Relaxed structures from a DFT study of randomly placed P atoms on Ta sites in Ta (Im-3m); 3.0 per 100 lattice sites

They can include metastable forms, forms that only their symmetry keeps from distorting, and reference structures, such as a clean host or a free molecule. Many lattices were held, and may come from another functional. Learned potentials proposed many of the starting structures, and made any amorphous part.

A periodic cell (6 P and 194 Ta atoms), relaxed in PBEsol with the lattice free:
200
Lattice="-3.2527 -6.5127 -13.0442 3.2248 -13.0651 6.5487 -14.6866 -1.6703 4.9249" pbc="T T T"
Ta -4.879 -8.177 -11.402
Ta -6.54 -9.798 -9.761
Ta -6.533 -6.531 -9.78
Ta -3.258 -6.53 -9.767
Ta -3.289 -9.799 -9.75
Ta -11.513 -8.253 -8.27
Ta -8.198 -8.161 -8.155
Ta -1.628 -14.704 -8.112
Ta -8.194 -11.423 -8.127
Ta -4.917 -11.431 -8.113
Ta -1.633 -11.43 -8.087
Ta -14.663 -8.192 -8.134
Ta -4.905 -8.163 -8.133
Ta -1.627 -8.158 -8.118
Ta -4.901 -4.899 -8.139
Ta -9.857 -9.782 -6.572
Ta -9.841 -6.546 -6.556
Ta -6.548 -16.316 -6.511
Ta -3.28 -16.332 -6.496
Ta -13.075 -13.103 -6.464
Ta -9.808 -13.066 -6.512
Ta -3.279 -13.069 -6.491
Ta -6.571 -13.025 -6.49
Ta -16.329 -9.855 -6.456
Ta -13.08 -9.853 -6.499
Ta -6.569 -9.812 -6.496
Ta -3.271 -9.783 -6.487
Ta -13.047 -6.641 -6.546
Ta -6.56 -6.541 -6.514
Ta -3.265 -6.528 -6.501
P -8.303 -11.364 -5.007
Ta -4.929 -17.96 -4.871
Ta -1.646 -17.966 -4.862
Ta -8.16 -17.947 -4.852
Ta -8.181 -14.69 -4.88
Ta -4.925 -14.669 -4.871
Ta -1.653 -14.69 -4.85
Ta -11.422 -11.435 -4.892
Ta -4.861 -11.413 -4.885
Ta -1.616 -11.428 -4.856
Ta -14.686 -8.198 -4.866
Ta -11.439 -8.188 -4.896
Ta -8.199 -8.156 -4.903
Ta -4.923 -8.175 -4.877
Ta -1.636 -8.162 -4.861
Ta -8.204 -4.905 -4.919
Ta -4.909 -4.901 -4.874
Ta -1.611 -4.895 -4.854
Ta -14.676 -14.744 -4.822
Ta -11.415 -14.7 -4.843
Ta -14.697 -11.472 -4.818
Ta -6.55 -16.303 -3.25
Ta -9.766 -13.012 -3.267
Ta -6.569 -12.97 -3.306
Ta -9.792 -9.807 -3.263
Ta -6.583 -9.824 -3.273
Ta -13.046 -6.545 -3.265
Ta -9.817 -6.543 -3.272
Ta -6.563 -6.54 -3.256
Ta -6.545 -3.265 -3.267
Ta -3.266 -3.267 -3.252
Ta -6.582 -19.626 -3.242
Ta -9.771 -19.53 -3.226
Ta -13.043 -16.353 -3.186
Ta -9.787 -16.298 -3.208
Ta -3.3 -16.321 -3.233
Ta -0.011 -16.332 -3.219
Ta -13.046 -13.073 -3.21
Ta -3.288 -13.057 -3.216
Ta 0.007 -13.067 -3.21
Ta -13.036 -9.818 -3.22
Ta -3.272 -9.784 -3.223
Ta -16.296 -6.563 -3.218
Ta -3.278 -6.539 -3.234
Ta -8.138 -14.622 -1.669
Ta -4.928 -11.411 -1.655
Ta -14.676 -18.008 -1.564
Ta -8.201 -17.964 -1.599
Ta -4.951 -17.951 -1.606
Ta -14.671 -14.723 -1.559
Ta -11.419 -14.7 -1.577
Ta -4.935 -14.67 -1.615
Ta -1.657 -14.694 -1.598
Ta -14.665 -11.453 -1.563
Ta -11.4 -11.446 -1.588
Ta -8.167 -11.406 -1.553
Ta -1.651 -11.43 -1.588
Ta -14.669 -8.183 -1.57
Ta -11.425 -8.165 -1.579
Ta -8.189 -8.156 -1.623
Ta -4.926 -8.16 -1.602
Ta -1.634 -8.161 -1.601
Ta -14.663 -4.94 -1.565
Ta -11.416 -4.921 -1.625
Ta -8.171 -4.89 -1.622
Ta -4.94 -4.903 -1.622
Ta -1.683 -4.908 -1.608
Ta -1.618 -1.659 -1.621
Ta -11.393 -17.932 -1.514
P -9.654 -16.152 -0.133
Ta -6.595 -16.307 -0.008
Ta -3.3 -16.326 0.015
Ta -0.018 -16.33 0.045
Ta -9.773 -13.09 0.026
Ta -0.009 -13.081 0.034
Ta -6.517 -13.025 0.024
Ta -9.785 -9.793 0.035
Ta -6.54 -9.78 0.023
Ta -3.311 -9.822 0.047
Ta -0.01 -9.803 0.026
Ta -9.799 -6.495 0.036
Ta -6.57 -6.516 0.027
Ta -3.292 -6.549 0.025
Ta 0.01 -6.521 0.004
Ta -3.277 -3.274 0.011
Ta 0.025 -3.344 0.001
Ta -9.724 -3.217 -0.046
Ta -6.597 -3.237 0.046
Ta -13.064 -19.609 0.069
Ta -13.097 -16.352 0.059
Ta -13.036 -13.105 0.063
Ta -3.328 -13.018 0.05
Ta -13.044 -9.821 0.064
Ta -13.047 -6.557 0.053
Ta -11.397 -17.962 1.645
Ta -8.274 -17.939 1.594
Ta -8.173 -14.705 1.647
Ta -4.951 -14.735 1.623
Ta -4.937 -4.886 1.626
Ta -1.647 -4.922 1.646
Ta -4.884 -1.631 1.617
P -8.087 -1.515 1.598
Ta -11.375 -14.783 1.656
Ta -1.681 -14.692 1.659
Ta 1.622 -14.698 1.681
Ta -14.681 -11.466 1.704
Ta -11.422 -11.477 1.678
Ta -8.162 -11.439 1.668
Ta -1.618 -11.434 1.655
P -5.014 -11.348 1.68
Ta -14.674 -8.185 1.72
Ta -11.423 -8.184 1.671
Ta -4.943 -8.153 1.654
Ta -1.666 -8.186 1.655
Ta -8.198 -8.147 1.669
Ta -14.653 -4.944 1.709
Ta -11.38 -4.88 1.658
Ta -8.272 -4.82 1.731
P -12.972 -6.535 3.142
Ta -3.332 -13.036 3.237
Ta -6.501 -3.251 3.229
Ta -13.037 -16.371 3.326
Ta -6.591 -16.335 3.263
Ta -13.046 -13.125 3.333
Ta -9.773 -13.107 3.308
Ta -6.524 -13.052 3.277
Ta -0.032 -13.083 3.288
Ta -13.061 -9.875 3.311
Ta -9.811 -9.826 3.303
Ta -6.57 -9.788 3.299
Ta -3.309 -9.818 3.264
Ta -0.017 -9.813 3.294
Ta -0.032 -6.574 3.291
Ta -9.869 -6.53 3.308
Ta -6.573 -6.507 3.285
Ta -3.303 -6.544 3.292
Ta -13.002 -3.34 3.322
Ta -9.797 -16.355 3.379
P -10.096 -3.581 3.591
Ta -4.918 -14.676 4.857
Ta -1.686 -14.708 4.916
Ta -8.166 -11.453 4.927
Ta 1.635 -11.464 4.923
Ta -4.932 -11.434 4.926
Ta -1.665 -11.432 4.894
Ta -11.492 -8.198 4.926
Ta -8.219 -8.171 4.921
Ta -4.937 -8.175 4.913
Ta -1.655 -8.181 4.916
Ta -8.205 -4.919 4.882
Ta -14.647 -1.703 4.934
Ta -11.406 -14.74 4.966
Ta -8.148 -14.706 4.961
Ta -11.415 -11.477 4.953
Ta -11.566 -5.074 5.011
Ta -3.301 -13.07 6.529
Ta -0.033 -13.079 6.546
Ta -6.56 -9.816 6.54
Ta -9.756 -16.35 6.628
Ta -13.03 -13.125 6.591
Ta -9.756 -13.108 6.602
Ta -6.523 -13.105 6.588
Ta -13.064 -9.856 6.575
Ta -9.793 -9.845 6.58
Ta -13.107 -6.63 6.692
Ta -11.399 -14.763 8.245
Ta -11.404 -11.495 8.218
Ta -8.153 -11.465 8.215
Ta -8.043 -14.801 8.305
Ta -9.757 -13.117 9.85

A periodic cell (6 P and 194 Ta atoms), relaxed in PBEsol with the lattice free:
200
Lattice="-0.0109 -6.569 -13.0466 -13.0859 -6.5333 3.233 -6.5283 13.0324 -6.4761" pbc="T T T"
Ta -8.126 4.855 -17.884
Ta -16.366 -0.045 -16.256
Ta -13.059 3.213 -16.255
Ta -9.781 3.207 -16.257
Ta -6.529 3.182 -16.287
Ta -6.423 -0.063 -16.208
Ta -13.046 -0.029 -16.222
Ta -9.75 -0.03 -16.221
P -6.681 6.526 -16.178
Ta -14.689 -1.694 -14.672
Ta -4.882 1.654 -14.662
Ta -17.992 -1.667 -14.64
Ta -11.4 -1.669 -14.626
Ta -8.121 -1.688 -14.606
Ta -18.005 1.526 -14.635
Ta -14.693 1.585 -14.636
Ta -11.401 1.588 -14.602
Ta -8.144 1.58 -14.619
Ta -11.427 4.832 -14.62
Ta -8.182 4.837 -14.638
P -5.032 -1.819 -14.526
Ta -16.334 -3.305 -13.082
Ta -3.278 -3.294 -13.068
Ta -3.298 -0.09 -13.1
Ta -3.261 -6.549 -13.041
Ta -6.577 -3.353 -12.983
Ta -13.04 -3.311 -13.045
Ta -9.8 -3.33 -13.036
Ta -16.263 -0.057 -13.039
Ta -13.028 -0.053 -12.996
Ta -6.516 -0.059 -13.02
Ta -16.346 3.189 -13.016
Ta -13.057 3.213 -12.98
Ta -9.806 3.207 -12.955
Ta -6.562 3.224 -13.021
Ta -9.829 6.472 -12.986
Ta -6.578 6.486 -13.048
Ta -9.773 -0.057 -12.948
Ta -14.672 -8.21 -11.457
Ta -11.449 -8.184 -11.454
Ta -18.02 -1.645 -11.497
Ta -18.006 1.544 -11.451
Ta -4.958 4.828 -11.47
Ta -8.197 -8.206 -11.423
Ta -4.893 -8.196 -11.418
Ta -14.726 -4.962 -11.449
Ta -11.472 -4.963 -11.445
Ta -8.19 -4.971 -11.406
Ta -4.899 -4.96 -11.402
Ta -1.615 -4.954 -11.409
Ta -14.688 -1.696 -11.421
Ta -4.908 -1.709 -11.442
Ta -14.695 1.581 -11.369
Ta -8.153 1.591 -11.353
Ta -4.901 1.568 -11.437
Ta -8.203 4.86 -11.356
Ta -8.193 8.114 -11.366
Ta -11.363 -1.715 -11.326
Ta -8.224 -1.727 -11.318
Ta -11.433 1.592 -11.324
Ta -14.712 4.826 -11.335
Ta -11.454 4.83 -11.3
Ta -13.091 -9.849 -9.813
Ta -9.818 -9.833 -9.795
Ta -13.096 -6.576 -9.805
Ta -6.556 -6.58 -9.781
Ta -3.259 -6.564 -9.775
Ta -9.828 -6.542 -9.795
P -9.848 -3.571 -9.787
Ta -6.498 -3.353 -9.776
Ta -16.365 -3.326 -9.824
Ta -13.089 -3.334 -9.805
Ta -3.268 -3.299 -9.791
Ta -16.381 -0.067 -9.832
Ta -13.058 -0.072 -9.759
Ta -6.516 -0.115 -9.836
Ta -3.276 -0.047 -9.807
Ta -3.3 3.199 -9.8
Ta -6.556 3.251 -9.776
Ta -6.562 6.496 -9.763
Ta -9.792 0.127 -9.687
Ta -16.374 3.206 -9.748
Ta -13.106 3.202 -9.667
Ta -9.776 3.171 -9.66
Ta -13.081 6.443 -9.682
Ta -9.834 6.429 -9.684
Ta -6.531 9.761 -9.736
P -7.868 1.475 -8.347
Ta -14.721 -8.214 -8.202
Ta -11.451 -8.209 -8.176
Ta -14.725 -4.949 -8.192
Ta -8.178 -1.773 -8.21
Ta -14.737 -1.717 -8.208
Ta -11.371 -1.686 -8.225
Ta -1.649 -1.656 -8.162
Ta -18.044 1.569 -8.194
Ta -4.954 1.584 -8.173
Ta -4.955 4.827 -8.152
Ta -18.012 4.866 -8.152
Ta -8.19 -8.186 -8.149
Ta -8.187 -4.958 -8.141
Ta -11.475 -4.94 -8.148
Ta -4.912 -4.946 -8.132
Ta -1.671 -4.906 -8.147
Ta -4.931 -1.675 -8.139
Ta -14.8 1.524 -8.147
Ta -14.745 4.831 -8.074
Ta -8.192 4.899 -8.101
Ta -11.436 8.095 -8.08
Ta -8.179 8.138 -8.094
Ta -11.579 1.632 -8.032
Ta -11.429 4.679 -7.942
Ta -16.479 -0.158 -6.652
Ta -9.715 -0.024 -6.685
Ta -13.103 -9.83 -6.558
Ta -13.084 -3.275 -6.555
Ta -6.636 3.217 -6.553
Ta -13.099 -6.563 -6.542
Ta -9.827 -6.567 -6.523
Ta -6.54 -6.587 -6.48
Ta -9.824 -3.286 -6.527
Ta -6.559 -3.305 -6.515
Ta -3.297 -3.275 -6.499
Ta -0.029 -3.287 -6.546
Ta -13.106 -0.015 -6.528
Ta -6.583 -0.011 -6.536
Ta -3.301 -0.007 -6.527
Ta -16.393 3.22 -6.494
Ta -3.285 3.24 -6.537
Ta -16.372 6.522 -6.509
Ta -13.059 6.461 -6.468
Ta -6.51 6.522 -6.49
Ta -9.794 9.771 -6.475
Ta -6.497 9.787 -6.482
Ta -9.779 6.491 -6.432
P -9.594 3.589 -6.263
Ta -13.432 3.024 -6.176
P -15.082 1.27 -5.106
Ta -11.192 1.811 -5.119
Ta -14.757 -1.632 -4.957
Ta -11.454 -1.568 -4.959
Ta -11.456 -8.208 -4.925
Ta -14.725 -4.923 -4.922
Ta -11.461 -4.901 -4.92
Ta -8.192 -4.924 -4.893
Ta -4.923 -4.936 -4.864
Ta -8.185 -1.623 -4.935
Ta -4.91 -1.65 -4.878
Ta -1.659 -1.637 -4.89
Ta -17.971 1.568 -4.913
Ta -4.951 1.64 -4.914
Ta -1.657 1.65 -4.91
Ta -8.19 1.654 -4.9
Ta -17.959 4.865 -4.867
Ta -4.901 4.869 -4.927
Ta -14.691 8.163 -4.856
Ta -4.845 8.153 -4.877
Ta -11.426 4.888 -4.83
Ta -14.721 5.02 -4.817
Ta -8.052 4.978 -4.775
Ta -11.408 8.132 -4.835
Ta -8.125 8.163 -4.846
Ta -13.118 0.17 -3.444
Ta -13.1 -6.542 -3.29
Ta -9.824 -6.549 -3.269
Ta -6.559 -3.288 -3.265
Ta -13.096 -3.227 -3.324
Ta -9.837 -3.237 -3.289
Ta -16.368 -0.041 -3.262
Ta -9.808 0.033 -3.341
Ta -6.539 0.004 -3.27
Ta -3.286 0.023 -3.261
Ta -16.231 3.19 -3.337
Ta -13.039 3.277 -3.265
Ta -3.281 -3.279 -3.247
Ta -9.735 3.326 -3.243
Ta -6.499 3.279 -3.247
Ta -3.3 3.306 -3.245
Ta -3.293 6.472 -3.232
Ta -11.465 -4.873 -1.669
Ta -14.723 -1.604 -1.694
Ta -11.473 -1.584 -1.712
Ta -8.182 -1.617 -1.667
Ta -11.425 1.64 -1.698
Ta -8.173 -4.912 -1.631
Ta -4.91 -1.635 -1.634
Ta -1.636 -1.635 -1.629
Ta -14.689 1.631 -1.608
Ta -8.174 1.631 -1.639
Ta -4.91 1.648 -1.617
Ta -1.647 1.658 -1.642
Ta -13.101 -6.52 -0.051
Ta -13.097 -3.254 -0.053
Ta -13.088 0.004 -0.078
Ta -6.533 -3.253 -0.006
Ta -9.816 -3.246 -0.038
Ta -9.817 0.003 -0.044
Ta -6.533 -0.011 -0.011
Ta -11.446 -4.878 1.605
Ta -13.077 -6.53 3.183

A periodic cell (6 P and 194 Ta atoms), relaxed in PBEsol with the lattice free:
200
Lattice="0.0067 -6.4141 12.9899 -0.029 -13.1094 -6.6352 16.3619 0.0257 0.021" pbc="T T T"
Ta 3.25 -13.092 -6.622
Ta 13.09 -13.085 -6.585
Ta 9.769 -13.102 -6.474
Ta 6.432 -13.278 -6.219
Ta 1.657 -11.518 -4.99
Ta 14.705 -11.495 -4.972
Ta 11.44 -11.439 -4.96
Ta 8.14 -11.437 -4.885
Ta 4.924 -11.335 -4.929
Ta 3.49 -13.182 -3.47
Ta -0.006 -13.132 -3.398
Ta 16.334 -9.861 -3.35
Ta 3.245 -9.769 -3.371
Ta 13.001 -13.108 -3.34
Ta 13.067 -9.812 -3.339
Ta 9.807 -9.727 -3.336
Ta 6.537 -9.646 -3.309
Ta 9.754 -12.871 -3.214
Ta 6.631 -13.031 -3.139
Ta 11.187 -14.786 -1.844
Ta 1.654 -14.691 -1.794
Ta 14.685 -14.711 -1.784
Ta 1.672 -11.453 -1.774
Ta 4.87 -7.912 -1.85
Ta 1.708 -5.033 -1.817
Ta 14.703 -11.462 -1.732
Ta 11.425 -11.389 -1.686
Ta 4.913 -11.342 -1.721
Ta 1.615 -8.223 -1.707
Ta 14.724 -8.174 -1.72
Ta 11.456 -8.117 -1.705
Ta 8.174 -8.013 -1.703
Ta 4.956 -4.872 -1.685
Ta 14.727 -4.913 -1.717
Ta 11.417 -4.849 -1.74
P 8.199 -14.7 -1.6
Ta 4.86 -14.629 -1.593
Ta 8.147 -11.21 -1.638
Ta 8.287 -4.737 -1.627
Ta -0.009 -13.08 -0.164
Ta 6.531 -16.264 -0.136
Ta 13.014 -13.065 -0.137
Ta 3.28 -12.997 -0.108
Ta 6.574 -12.98 -0.09
Ta 9.751 -13.025 -0.095
Ta -0.004 -9.836 -0.09
Ta 13.069 -9.783 -0.089
Ta 3.298 -9.73 -0.115
Ta 9.796 -9.698 -0.053
Ta 6.513 -9.648 -0.077
Ta 0.029 -6.56 -0.105
Ta 13.137 -6.554 -0.114
Ta 9.823 -6.458 -0.093
Ta 6.554 -6.413 -0.071
Ta 3.168 -3.391 -0.146
Ta 0.003 -3.314 -0.079
Ta 9.737 -16.3 -0.04
Ta 3.286 -6.529 -0.018
Ta 13.126 -3.269 -0.05
Ta 9.87 -3.221 0.04
Ta 0.021 -0.048 -0.008
Ta 6.587 -3.192 0.092
P 4.527 -1.873 1.299
Ta 1.622 -14.669 1.478
Ta 11.398 -14.662 1.482
Ta 14.676 -14.667 1.46
Ta 4.91 -14.644 1.537
Ta 1.653 -11.407 1.51
Ta 11.418 -11.368 1.538
Ta 14.714 -11.411 1.519
Ta 11.559 -4.972 1.473
Ta 8.141 -14.648 1.563
Ta 4.909 -11.345 1.56
Ta 8.15 -11.34 1.559
Ta 1.653 -8.174 1.564
Ta 14.734 -8.153 1.551
Ta 4.946 -8.078 1.582
Ta 11.435 -8.118 1.558
Ta 8.157 -8.031 1.582
Ta 1.611 -4.926 1.559
Ta 14.75 -4.9 1.565
Ta 4.883 -4.833 1.56
Ta 8.18 -4.775 1.63
Ta 1.668 -1.668 1.576
Ta 14.714 -1.637 1.634
Ta 11.45 -1.601 1.68
Ta 8.494 -1.789 2.158
P 10.179 -3.589 3.008
Ta 6.184 -2.815 3.046
Ta 3.265 -16.301 3.13
Ta 9.766 -16.294 3.148
Ta 13.043 -16.294 3.104
Ta 16.332 -16.277 3.101
Ta 9.789 -13.012 3.137
Ta 13.056 -13.016 3.117
Ta 16.343 -13.007 3.123
Ta 6.523 -16.308 3.177
Ta 3.276 -13.003 3.158
Ta 6.521 -12.992 3.197
Ta 0.014 -9.781 3.164
Ta 3.31 -9.746 3.214
Ta 6.541 -9.716 3.237
Ta 9.765 -9.721 3.201
Ta 13.066 -9.748 3.177
Ta 0.01 -6.531 3.191
Ta 3.301 -6.467 3.228
Ta 13.103 -6.52 3.208
Ta 6.553 -6.378 3.248
Ta 9.811 -6.411 3.212
Ta 0.018 -3.26 3.204
Ta 13.048 -3.264 3.221
Ta 3.266 -3.236 3.24
Ta 1.612 -17.908 4.711
Ta 14.694 -17.916 4.737
Ta 1.603 -14.656 4.726
Ta 11.45 -14.672 4.727
Ta 14.696 -14.636 4.737
Ta 8.209 -4.538 4.699
Ta 4.92 -17.934 4.835
Ta 11.401 -17.923 4.781
Ta 8.152 -14.666 4.786
Ta 4.877 -14.645 4.784
Ta 1.636 -11.384 4.804
Ta 8.157 -11.388 4.833
Ta 11.43 -11.356 4.775
Ta 14.696 -11.364 4.785
Ta 1.671 -8.125 4.834
Ta 11.416 -8.068 4.824
Ta 14.714 -8.115 4.839
Ta 14.703 -4.849 4.844
Ta 8.127 -17.97 4.876
Ta 4.895 -11.359 4.886
Ta 4.957 -8.097 4.895
Ta 8.15 -8.07 4.872
Ta 1.629 -4.865 4.86
Ta 11.432 -4.855 4.908
Ta 4.932 -4.789 4.879
Ta 16.306 -16.309 6.341
Ta 9.878 -13.055 6.314
Ta 3.242 -16.277 6.354
Ta 6.542 -16.252 6.439
Ta 9.794 -16.271 6.413
Ta 13.062 -16.261 6.389
Ta 3.202 -13.038 6.4
Ta 13.063 -12.983 6.387
Ta 16.304 -12.995 6.378
Ta 9.76 -9.699 6.39
Ta 16.338 -9.714 6.435
Ta 6.507 -12.963 6.465
Ta 3.287 -9.737 6.5
Ta 13.026 -9.732 6.459
Ta 0 -6.483 6.46
Ta 3.317 -6.472 6.483
Ta 13.069 -6.48 6.493
Ta 6.567 -6.413 6.486
Ta 9.765 -6.431 6.482
Ta 3.276 -3.218 6.513
Ta 13.018 -3.198 6.468
Ta 16.351 -3.194 6.478
Ta 6.58 -9.824 6.657
P 8.405 -11.539 7.717
Ta 1.518 -14.736 7.899
Ta 8.203 -14.564 7.981
Ta 11.458 -14.583 8.01
Ta 14.688 -14.623 8.013
Ta 4.896 -14.53 8.047
Ta 1.613 -11.366 8.036
Ta 14.713 -11.34 8.042
Ta 11.329 -11.275 8.07
Ta 1.63 -8.085 8.064
Ta 4.961 -8.09 8.137
Ta 11.375 -8.114 8.113
Ta 14.69 -8.091 8.09
Ta 11.426 -4.861 8.146
Ta 1.651 -4.83 8.104
Ta 14.706 -4.82 8.102
Ta 8.226 -8.09 8.196
Ta 4.936 -4.82 8.154
Ta 8.167 -4.82 8.156
Ta 4.594 -11.534 8.37
P 2.907 -13.296 9.441
Ta 6.819 -12.629 9.514
Ta 0.005 -13.03 9.601
Ta 9.795 -12.928 9.633
Ta 13.04 -12.919 9.641
Ta 0.02 -9.743 9.668
Ta 13.086 -9.678 9.704
Ta 3.259 -9.581 9.737
Ta 13.074 -6.446 9.749
Ta 16.361 -6.431 9.728
Ta 6.528 -9.657 9.783
Ta 6.556 -6.465 9.816
Ta 9.799 -6.464 9.824
Ta 3.309 -6.437 9.766
P 9.891 -9.354 10.026
Ta 1.611 -8.073 11.322
Ta 14.746 -8.06 11.351
Ta 4.91 -8.057 11.459
Ta 8.161 -7.989 11.52
Ta 11.508 -7.983 11.464
